Relaxed structures from a DFT study of CHNH2 adsorbed on Si-terminated tetragonal MoSi2(112)

They can include metastable forms and reference structures, such as a clean host or a free molecule. Learned potentials proposed many of the starting structures, and made any amorphous part.

A slab (CH3Mo24NSi60), relaxed in rev-vdW-DF2 with the first 48 atoms held:
89
Lattice="12.8556 0 0 -3.222 9.6417 0 0 0 25" pbc="T T F"
Si 3.178 3.18 6
Si 9.606 3.18 6
Si -0.039 6.394 6
Si 6.389 6.394 6
Si 3.172 9.608 6
Si 9.6 9.608 6
Si 5.609 2.397 6.673
Si 12.036 2.397 6.673
Si 2.392 5.611 6.673
Si 8.82 5.611 6.673
Si -0.825 8.825 6.673
Si 5.603 8.825 6.673
Mo 1.581 1.583 7.321
Mo 8.009 1.583 7.321
Mo 4.793 4.797 7.321
Mo 11.22 4.797 7.321
Mo 1.576 8.011 7.321
Mo 8.004 8.011 7.321
Si 3.982 0.769 7.968
Si 10.41 0.769 7.968
Si 0.765 3.983 7.968
Si 7.193 3.983 7.968
Si 3.977 7.197 7.968
Si 10.404 7.197 7.968
Si 3.196 3.199 8.641
Si 9.624 3.199 8.641
Si -0.02 6.413 8.641
Si 6.407 6.413 8.641
Si 3.191 9.627 8.641
Si 9.619 9.627 8.641
Mo 5.597 2.385 9.289
Mo 12.024 2.385 9.289
Mo 2.38 5.599 9.289
Mo 8.808 5.599 9.289
Mo -0.836 8.813 9.289
Mo 5.591 8.813 9.289
Si 1.57 1.571 9.937
Si 7.997 1.571 9.937
Si 4.781 4.785 9.937
Si 11.209 4.785 9.937
Si 1.564 7.999 9.937
Si 7.992 7.999 9.937
Si 4 0.787 10.609
Si 10.428 0.787 10.609
Si 0.784 4.001 10.609
Si 7.212 4.001 10.609
Si 3.995 7.215 10.609
Si 10.423 7.215 10.609
Mo 3.194 3.184 11.295
Mo 9.618 3.183 11.253
Mo -0.031 6.407 11.25
Mo 6.4 6.405 11.267
Mo 3.187 9.628 11.292
Mo 9.613 9.618 11.267
Si 8.824 5.618 11.847
Si -0.824 8.828 11.849
Si 5.574 2.424 11.881
Si 12.042 2.392 11.855
Si 2.402 5.613 11.864
Si 5.606 8.817 11.859
Si 8.07 1.572 12.62
Si 1.584 1.586 12.717
Si 11.204 4.786 12.72
Si 1.563 8.015 12.667
Si 8.018 8.006 12.728
Si 4.8 4.787 12.786
Mo 4.033 0.777 13.22
Mo 10.456 0.811 13.181
Mo 0.778 4.03 13.151
Mo 7.255 4.018 13.162
Mo -2.413 7.221 13.165
Mo 4.014 7.244 13.164
Si -0.033 6.407 13.832
Si 0.005 0.002 13.861
Si 9.619 3.175 13.852
Si 3.086 3.404 13.903
Si 6.428 6.369 13.863
Si 3.178 9.517 13.9
Si 6.104 2.159 14.318
Si 8.944 5.588 14.335
Si 5.791 8.736 14.341
Si -0.808 8.827 14.333
Si -0.814 2.502 14.359
Si 2.312 5.813 14.381
C 3.646 2.072 15.073
H 2.847 1.73 15.745
N 4.914 2.305 15.85
H 4.942 3.191 16.376
H 5.074 1.528 16.505

A slab (CH3Mo24NSi60), relaxed in rev-vdW-DF2 with the first 48 atoms held:
89
Lattice="12.8556 0 0 -3.222 9.6417 0 0 0 25" pbc="T T F"
Si 3.178 3.18 6
Si 9.606 3.18 6
Si -0.039 6.394 6
Si 6.389 6.394 6
Si 3.172 9.608 6
Si 9.6 9.608 6
Si 5.609 2.397 6.673
Si 12.036 2.397 6.673
Si 2.392 5.611 6.673
Si 8.82 5.611 6.673
Si -0.825 8.825 6.673
Si 5.603 8.825 6.673
Mo 1.581 1.583 7.321
Mo 8.009 1.583 7.321
Mo 4.793 4.797 7.321
Mo 11.22 4.797 7.321
Mo 1.576 8.011 7.321
Mo 8.004 8.011 7.321
Si 3.982 0.769 7.968
Si 10.41 0.769 7.968
Si 0.765 3.983 7.968
Si 7.193 3.983 7.968
Si 3.977 7.197 7.968
Si 10.404 7.197 7.968
Si 3.196 3.199 8.641
Si 9.624 3.199 8.641
Si -0.02 6.413 8.641
Si 6.407 6.413 8.641
Si 3.191 9.627 8.641
Si 9.619 9.627 8.641
Mo 5.597 2.385 9.289
Mo 12.024 2.385 9.289
Mo 2.38 5.599 9.289
Mo 8.808 5.599 9.289
Mo -0.836 8.813 9.289
Mo 5.591 8.813 9.289
Si 1.57 1.571 9.937
Si 7.997 1.571 9.937
Si 4.781 4.785 9.937
Si 11.209 4.785 9.937
Si 1.564 7.999 9.937
Si 7.992 7.999 9.937
Si 4 0.787 10.609
Si 10.428 0.787 10.609
Si 0.784 4.001 10.609
Si 7.212 4.001 10.609
Si 3.995 7.215 10.609
Si 10.423 7.215 10.609
Mo 3.185 3.185 11.262
Mo 9.616 3.185 11.263
Mo -0.026 6.402 11.268
Mo 6.399 6.405 11.26
Mo 3.185 9.613 11.272
Mo 9.612 9.62 11.286
Si 12.003 2.413 11.846
Si 2.394 5.617 11.85
Si 5.614 2.4 11.851
Si 8.824 5.615 11.861
Si -0.84 8.823 11.866
Si 5.603 8.844 11.86
Si 1.645 1.571 12.643
Si 8.013 7.993 12.65
Si 4.801 4.775 12.732
Si 11.242 4.779 12.725
Si 1.586 7.997 12.733
Si 8.02 1.554 12.752
Mo 4.022 0.808 13.179
Mo 10.446 0.816 13.187
Mo 0.824 4.026 13.171
Mo 7.243 4.016 13.167
Mo -2.407 7.231 13.175
Mo 4.018 7.234 13.177
Si 6.453 6.306 13.839
Si 3.229 3.149 13.86
Si 9.668 3.123 13.853
Si 0.005 6.354 13.866
Si 3.218 9.573 13.872
Si 9.482 9.396 14.12
Si -0.36 2.118 14.23
Si 5.838 2.295 14.33
Si 9.142 5.424 14.349
Si 2.618 5.518 14.322
Si 5.909 8.555 14.341
Si -0.6 8.713 14.338
C 7.016 9.598 15.375
N 8.347 9.031 15.775
H 8.318 8.017 15.954
H 9.846 0.654 16.12
H 8.712 9.488 16.62

A slab (CH3Mo24NSi60), relaxed in rev-vdW-DF2 with the first 48 atoms held:
89
Lattice="12.8556 0 0 -3.222 9.6417 0 0 0 25" pbc="T T F"
Si 3.178 3.18 6
Si 9.606 3.18 6
Si -0.039 6.394 6
Si 6.389 6.394 6
Si 3.172 9.608 6
Si 9.6 9.608 6
Si 5.609 2.397 6.673
Si 12.036 2.397 6.673
Si 2.392 5.611 6.673
Si 8.82 5.611 6.673
Si -0.825 8.825 6.673
Si 5.603 8.825 6.673
Mo 1.581 1.583 7.321
Mo 8.009 1.583 7.321
Mo 4.793 4.797 7.321
Mo 11.22 4.797 7.321
Mo 1.576 8.011 7.321
Mo 8.004 8.011 7.321
Si 3.982 0.769 7.968
Si 10.41 0.769 7.968
Si 0.765 3.983 7.968
Si 7.193 3.983 7.968
Si 3.977 7.197 7.968
Si 10.404 7.197 7.968
Si 3.196 3.199 8.641
Si 9.624 3.199 8.641
Si -0.02 6.413 8.641
Si 6.407 6.413 8.641
Si 3.191 9.627 8.641
Si 9.619 9.627 8.641
Mo 5.597 2.385 9.289
Mo 12.024 2.385 9.289
Mo 2.38 5.599 9.289
Mo 8.808 5.599 9.289
Mo -0.836 8.813 9.289
Mo 5.591 8.813 9.289
Si 1.57 1.571 9.937
Si 7.997 1.571 9.937
Si 4.781 4.785 9.937
Si 11.209 4.785 9.937
Si 1.564 7.999 9.937
Si 7.992 7.999 9.937
Si 4 0.787 10.609
Si 10.428 0.787 10.609
Si 0.784 4.001 10.609
Si 7.212 4.001 10.609
Si 3.995 7.215 10.609
Si 10.423 7.215 10.609
Mo 3.184 3.192 11.285
Mo 9.63 3.191 11.28
Mo -0.025 6.393 11.26
Mo 6.391 6.41 11.257
Mo 3.203 9.632 11.322
Mo 9.608 9.609 11.271
Si 8.782 5.648 11.836
Si 5.605 2.389 11.868
Si 12.003 2.393 11.874
Si 2.385 5.619 11.855
Si -0.831 8.812 11.866
Si 5.612 8.815 11.864
Si 8.051 1.589 12.497
Si -1.541 4.768 12.627
Si 1.595 1.55 12.72
Si 4.785 4.806 12.67
Si 1.575 7.98 12.719
Si 8.023 7.968 12.736
Mo 7.191 4.011 13.114
Mo 4.025 0.787 13.17
Mo 10.445 0.79 13.189
Mo 0.819 4.012 13.19
Mo -2.398 7.21 13.173
Mo 4.022 7.246 13.188
Si 3.206 3.15 13.882
Si 6.448 6.269 13.886
Si 0.021 6.352 13.863
Si 9.643 9.514 13.87
Si 3.139 9.556 13.943
Si 9.351 5.077 14.129
Si -0.515 2.214 14.317
Si 5.666 2.49 14.349
Si 9.133 2.695 14.285
Si 2.613 5.535 14.338
Si 5.964 8.567 14.312
Si -0.582 8.701 14.348
C 6.711 1.27 15.385
N 8.057 1.778 15.83
H 8.661 0.993 16.121
H 6.177 0.82 16.241
H 7.936 2.409 16.635

A slab (CH3Mo24NSi60), relaxed in rev-vdW-DF2 with the first 48 atoms held:
89
Lattice="12.8556 0 0 -3.222 9.6417 0 0 0 25" pbc="T T F"
Si 3.178 3.18 6
Si 9.606 3.18 6
Si -0.039 6.394 6
Si 6.389 6.394 6
Si 3.172 9.608 6
Si 9.6 9.608 6
Si 5.609 2.397 6.673
Si 12.036 2.397 6.673
Si 2.392 5.611 6.673
Si 8.82 5.611 6.673
Si -0.825 8.825 6.673
Si 5.603 8.825 6.673
Mo 1.581 1.583 7.321
Mo 8.009 1.583 7.321
Mo 4.793 4.797 7.321
Mo 11.22 4.797 7.321
Mo 1.576 8.011 7.321
Mo 8.004 8.011 7.321
Si 3.982 0.769 7.968
Si 10.41 0.769 7.968
Si 0.765 3.983 7.968
Si 7.193 3.983 7.968
Si 3.977 7.197 7.968
Si 10.404 7.197 7.968
Si 3.196 3.199 8.641
Si 9.624 3.199 8.641
Si -0.02 6.413 8.641
Si 6.407 6.413 8.641
Si 3.191 9.627 8.641
Si 9.619 9.627 8.641
Mo 5.597 2.385 9.289
Mo 12.024 2.385 9.289
Mo 2.38 5.599 9.289
Mo 8.808 5.599 9.289
Mo -0.836 8.813 9.289
Mo 5.591 8.813 9.289
Si 1.57 1.571 9.937
Si 7.997 1.571 9.937
Si 4.781 4.785 9.937
Si 11.209 4.785 9.937
Si 1.564 7.999 9.937
Si 7.992 7.999 9.937
Si 4 0.787 10.609
Si 10.428 0.787 10.609
Si 0.784 4.001 10.609
Si 7.212 4.001 10.609
Si 3.995 7.215 10.609
Si 10.423 7.215 10.609
Mo 3.204 3.208 11.321
Mo 9.614 3.184 11.262
Mo -0.034 6.402 11.263
Mo 6.397 6.407 11.258
Mo 3.186 9.616 11.272
Mo 9.606 9.62 11.259
Si 8.826 5.614 11.845
Si 5.611 8.821 11.848
Si 5.607 2.395 11.886
Si 12.037 2.395 11.851
Si 2.394 5.61 11.855
Si -0.825 8.816 11.851
Si 4.816 4.843 12.624
Si 1.539 1.563 12.688
Si 8.002 1.586 12.718
Si 11.206 4.802 12.73
Si 1.552 8.014 12.722
Si 7.99 8.019 12.736
Mo 4.014 0.788 13.143
Mo 10.446 0.812 13.173
Mo 0.815 4.028 13.18
Mo 7.234 4.019 13.163
Mo -2.416 7.237 13.175
Mo 4.009 7.24 13.169
Si 6.362 0 13.873
Si 12.786 0.005 13.867
Si 3.046 3.045 13.932
Si 9.568 3.215 13.859
Si -0.089 6.45 13.861
Si 6.357 6.415 13.852
Si 11.941 2.621 14.331
Si 8.736 5.79 14.315
Si 2.248 5.877 14.324
Si 5.534 9.007 14.32
Si -0.924 9.06 14.333
Si 5.636 2.511 14.414
C 4.198 3.264 15.514
H 4.782 5.233 15.732
H 3.803 2.465 16.165
N 4.204 4.516 16.182
H 4.383 4.471 17.186

A slab (CH3Mo24NSi60), relaxed in rev-vdW-DF2 with the first 48 atoms held:
89
Lattice="12.8556 0 0 -3.222 9.6417 0 0 0 25" pbc="T T F"
Si 3.178 3.18 6
Si 9.606 3.18 6
Si -0.039 6.394 6
Si 6.389 6.394 6
Si 3.172 9.608 6
Si 9.6 9.608 6
Si 5.609 2.397 6.673
Si 12.036 2.397 6.673
Si 2.392 5.611 6.673
Si 8.82 5.611 6.673
Si -0.825 8.825 6.673
Si 5.603 8.825 6.673
Mo 1.581 1.583 7.321
Mo 8.009 1.583 7.321
Mo 4.793 4.797 7.321
Mo 11.22 4.797 7.321
Mo 1.576 8.011 7.321
Mo 8.004 8.011 7.321
Si 3.982 0.769 7.968
Si 10.41 0.769 7.968
Si 0.765 3.983 7.968
Si 7.193 3.983 7.968
Si 3.977 7.197 7.968
Si 10.404 7.197 7.968
Si 3.196 3.199 8.641
Si 9.624 3.199 8.641
Si -0.02 6.413 8.641
Si 6.407 6.413 8.641
Si 3.191 9.627 8.641
Si 9.619 9.627 8.641
Mo 5.597 2.385 9.289
Mo 12.024 2.385 9.289
Mo 2.38 5.599 9.289
Mo 8.808 5.599 9.289
Mo -0.836 8.813 9.289
Mo 5.591 8.813 9.289
Si 1.57 1.571 9.937
Si 7.997 1.571 9.937
Si 4.781 4.785 9.937
Si 11.209 4.785 9.937
Si 1.564 7.999 9.937
Si 7.992 7.999 9.937
Si 4 0.787 10.609
Si 10.428 0.787 10.609
Si 0.784 4.001 10.609
Si 7.212 4.001 10.609
Si 3.995 7.215 10.609
Si 10.423 7.215 10.609
Mo 3.183 3.188 11.26
Mo 9.612 3.193 11.259
Mo -0.032 6.407 11.26
Mo 6.405 6.403 11.274
Mo 3.195 9.632 11.307
Mo 9.61 9.613 11.262
Si 12.043 2.402 11.845
Si 8.824 5.608 11.849
Si 5.614 2.393 11.855
Si 2.389 5.605 11.851
Si -0.821 8.822 11.853
Si 5.597 8.83 11.879
Si 1.571 1.584 12.727
Si 8.027 1.615 12.659
Si 4.768 4.8 12.722
Si 11.211 4.804 12.732
Si 1.551 8.005 12.712
Si 8.003 8.014 12.716
Mo 4.008 7.215 13.139
Mo 4.032 0.814 13.18
Mo 10.452 0.804 13.16
Mo 0.801 4.024 13.177
Mo 7.228 4.022 13.173
Mo -2.416 7.239 13.172
Si 9.593 3.203 13.846
Si 3.127 3.233 13.853
Si -0.069 6.435 13.864
Si 6.367 6.425 13.872
Si 3.108 9.526 13.925
Si 9.572 9.638 13.859
Si 11.984 2.537 14.318
Si 5.454 2.669 14.316
Si 8.794 5.742 14.328
Si 2.305 5.841 14.333
Si -0.9 9.024 14.335
Si 5.666 8.889 14.415
C 4.347 9.594 15.604
H 8.183 1.887 15.908
H 3.842 8.791 16.166
N 7.772 1.089 16.4
H 6.973 1.382 16.963
